Relaxed point defects in OsMg19S20 (Pmmm)

Each is one defect in a periodic cell, named by the atoms that it adds and removes. Nearby atoms may have rearranged, and its site needn't be the most stable one. Unless it was free, the lattice is the bulk crystal's, which may come from another functional.

Os in place of one S atom (Mg76Os5S79, charge -1, atomic moments summing to 0.9 μB), loosely relaxed in r2SCAN+rVV10:
160
Lattice="7.3399 -7.2952 0 -7.3399 -7.2952 0 0 0 -25.813" pbc="T T T"
Mg 0.27 -11.027 -25.802
Mg 3.393 -11.023 -25.802
S -5.506 -8.978 -25.799
Os -3.581 -7.228 -25.782
Os 7.251 -7.227 -25.781
S -1.77 -5.705 -25.808
S 1.834 -5.704 -25.808
S 5.44 -5.703 -25.808
Mg 1.832 -12.698 -23.353
Mg -1.829 -12.766 -23.288
Mg -5.507 -9.08 -23.283
Mg -1.801 -9.109 -23.311
Mg 1.832 -9.092 -23.289
Mg 5.465 -9.112 -23.311
S -3.61 -7.331 -23.341
S 0.001 -7.283 -23.339
S 3.664 -7.283 -23.339
S 7.276 -7.333 -23.341
Mg -1.846 -5.469 -23.289
Mg 1.833 -5.493 -23.299
S 0.009 -3.652 -23.288
S 3.658 -3.651 -23.288
S -0.019 -10.921 -23.19
S 3.684 -10.922 -23.189
Mg -0.007 -14.576 -20.699
Mg -3.667 -10.933 -20.707
Mg 0.004 -10.933 -20.687
Mg 3.666 -10.934 -20.687
S -5.504 -9.102 -20.692
S -1.847 -9.098 -20.667
S 1.835 -9.09 -20.665
S 5.515 -9.098 -20.668
Mg -3.663 -7.278 -20.699
Mg -0.002 -7.29 -20.711
Mg 3.673 -7.288 -20.711
S -5.505 -5.491 -20.69
S -1.824 -5.47 -20.672
S 1.834 -5.464 -20.683
S 5.495 -5.47 -20.672
Mg -0.003 -3.636 -20.706
S 0.001 -14.581 -18.085
Mg -1.84 -12.759 -18.101
Mg 1.835 -12.763 -18.111
S -3.673 -10.932 -18.092
S 0.001 -10.936 -18.093
S 3.668 -10.935 -18.093
Mg -5.506 -9.108 -18.103
Mg -1.835 -9.107 -18.105
Mg 1.834 -9.103 -18.1
Mg 5.506 -9.107 -18.105
S -3.672 -7.286 -18.085
S 0 -7.284 -18.085
S 3.67 -7.285 -18.085
Mg -1.832 -5.464 -18.101
Mg 1.836 -5.464 -18.105
S 0.003 -3.637 -18.092
Mg 0 -14.582 -15.505
S -1.835 -12.756 -15.498
S 1.834 -12.757 -15.501
Mg -3.671 -10.935 -15.505
Mg 0 -10.934 -15.505
Mg 3.669 -10.935 -15.505
S -5.505 -9.11 -15.497
S -1.835 -9.112 -15.501
S 1.835 -9.112 -15.498
S 5.504 -9.111 -15.501
Mg -3.67 -7.285 -15.505
Mg 0 -7.287 -15.506
Mg 3.67 -7.285 -15.506
S -1.835 -5.461 -15.498
S 1.834 -5.462 -15.497
Mg 0.001 -3.638 -15.505
S -0.001 -14.582 -12.909
Mg -1.837 -12.758 -12.908
Mg 1.836 -12.758 -12.914
S -3.67 -10.934 -12.908
S -0.001 -10.935 -12.909
S 3.67 -10.934 -12.909
Mg -5.506 -9.111 -12.907
Mg -1.835 -9.111 -12.911
Mg 1.834 -9.111 -12.909
Mg 5.506 -9.111 -12.911
S -3.67 -7.287 -12.909
S 0 -7.287 -12.908
S 3.67 -7.288 -12.909
Mg -1.835 -5.463 -12.908
Mg 1.836 -5.463 -12.908
S 0 -3.64 -12.908
Mg -0.001 -14.584 -10.311
S -1.835 -12.758 -10.318
S 1.834 -12.758 -10.325
Mg -3.672 -10.936 -10.309
Mg -0.001 -10.934 -10.314
Mg 3.67 -10.936 -10.314
S -5.505 -9.111 -10.318
S -1.835 -9.112 -10.319
S 1.835 -9.113 -10.32
S 5.504 -9.112 -10.319
Mg -3.67 -7.287 -10.311
Mg 0 -7.288 -10.31
Mg 3.669 -7.286 -10.31
S -1.835 -5.463 -10.318
S 1.834 -5.463 -10.319
Mg 0.001 -3.639 -10.309
S 0.001 -14.582 -7.731
S -3.674 -10.934 -7.723
S 0.001 -10.938 -7.728
S 3.668 -10.938 -7.728
Mg -5.506 -9.111 -7.708
Mg -1.837 -9.11 -7.715
Mg 1.834 -9.106 -7.715
Mg 5.507 -9.109 -7.715
S -3.672 -7.288 -7.731
S 0 -7.287 -7.732
S 3.669 -7.287 -7.731
Mg -5.505 -5.47 -7.728
Mg -1.831 -5.467 -7.712
Mg 1.835 -5.466 -7.709
Mg 5.499 -5.466 -7.712
S 0.003 -3.64 -7.724
S -1.844 -9.105 -5.152
S 5.513 -9.104 -5.151
S -5.505 -5.49 -5.153
Mg -3.67 -10.938 -5.103
Mg -0.006 -10.932 -5.131
Mg 3.675 -10.932 -5.131
S -5.504 -9.11 -5.124
S 1.835 -9.096 -5.148
Mg -3.658 -7.29 -5.108
Mg -0.001 -7.292 -5.103
Mg 3.671 -7.291 -5.102
Mg 7.33 -7.291 -5.108
S -1.822 -5.473 -5.142
S 1.834 -5.469 -5.132
S 5.493 -5.474 -5.142
Mg 0 -3.641 -5.103
Mg 1.833 -12.681 -2.595
S -0.026 -10.926 -2.621
S -3.648 -3.632 -2.621
Mg -5.506 -9.075 -2.515
Mg -1.809 -9.114 -2.509
Mg 1.833 -9.101 -2.52
Mg 5.473 -9.117 -2.509
S -3.608 -7.342 -2.48
S 0.004 -7.289 -2.471
S 3.663 -7.288 -2.471
S 7.275 -7.344 -2.479
Mg -1.845 -5.481 -2.517
Mg 1.832 -5.499 -2.509
Mg 5.513 -5.483 -2.517
S 0.012 -3.658 -2.519
S 3.654 -3.659 -2.519
Os -5.505 -5.96 -0.07
Mg -3.606 -10.909 0.002
S -1.63 -9.221 -0.004
S 5.299 -9.221 -0.004
S 1.836 -8.889 0.001
Os -0.012 -7.291 0.002
Os 3.682 -7.29 0.002
Mg -0.066 -3.613 0.002
